Relaxed crystal structures

SrCaPd4 (F-43m), relaxed in r2SCAN:
{"group": "F-43m", "cell": {"a": 7.767}, "sites": [["Sr", "4a", 0, 0, 0], ["Ca", "4c", 0.25, 0.25, 0.25], ["Pd", "16e", 0.6247, 0.6247, 0.6247]]}

NaLaPd4 (F-43m), relaxed in r2SCAN:
{"group": "F-43m", "cell": {"a": 7.678}, "sites": [["Na", "4a", 0, 0, 0], ["La", "4c", 0.25, 0.25, 0.25], ["Pd", "16e", 0.6253, 0.6253, 0.6253]]}

Sr2Pd3Pt (R-3m), relaxed in r2SCAN:
{"group": "R-3m", "cell": {"a": 5.553, "c": 13.557}, "sites": [["Sr", "6c", 0, 0, 0.3741], ["Pd", "9d", 0.5, 0, 0.5], ["Pt", "3a", 0, 0, 0]]}

KLaPd4 (F-43m), relaxed in r2SCAN:
{"group": "F-43m", "cell": {"a": 7.797}, "sites": [["K", "4a", 0, 0, 0], ["La", "4c", 0.25, 0.25, 0.25], ["Pd", "16e", 0.6248, 0.6248, 0.6248]]}

BaCaPd4 (F-43m), relaxed in r2SCAN:
{"group": "F-43m", "cell": {"a": 7.856}, "sites": [["Ba", "4a", 0, 0, 0], ["Ca", "4c", 0.25, 0.25, 0.25], ["Pd", "16e", 0.6245, 0.6245, 0.6245]]}

NaAcPd4 (F-43m), relaxed in r2SCAN:
{"group": "F-43m", "cell": {"a": 7.772}, "sites": [["Na", "4a", 0, 0, 0], ["Ac", "4c", 0.25, 0.25, 0.25], ["Pd", "16e", 0.6255, 0.6255, 0.6255]]}

BaSrPd4 (F-43m), relaxed in r2SCAN:
{"group": "F-43m", "cell": {"a": 7.939}, "sites": [["Ba", "4a", 0, 0, 0], ["Sr", "4c", 0.25, 0.25, 0.25], ["Pd", "16e", 0.6247, 0.6247, 0.6247]]}

Ba2Pd3Pt (R-3m), relaxed in r2SCAN:
{"group": "R-3m", "cell": {"a": 5.675, "c": 13.799}, "sites": [["Ba", "6c", 0, 0, 0.3741], ["Pd", "9d", 0.5, 0, 0.5], ["Pt", "3a", 0, 0, 0]]}

YbPd2 (Fd-3m), relaxed in r2SCAN:
{"group": "Fd-3m", "origin": 2, "cell": {"a": 7.628}, "sites": [["Yb", "8a", 0.125, 0.125, 0.125], ["Pd", "16d", 0.5, 0.5, 0.5]]}

KSrPd3Au (R3m), relaxed in r2SCAN:
{"group": "R3m", "cell": {"a": 5.614, "c": 13.576}, "sites": [["K", "3a", 0, 0, 0.375], ["Sr", "3a", 0, 0, 0.623], ["Pd", "9b", 0.4996, 0.5004, 0.4998], ["Au", "3a", 0, 0, 0.0001]]}

KBaPd3Au (R3m), relaxed in r2SCAN:
{"group": "R3m", "cell": {"a": 5.7, "c": 13.662}, "sites": [["K", "3a", 0, 0, 0.375], ["Ba", "3a", 0, 0, 0.6231], ["Pd", "9b", 0.4996, 0.5004, 0.5005], ["Au", "3a", 0, 0, 0.0014]]}
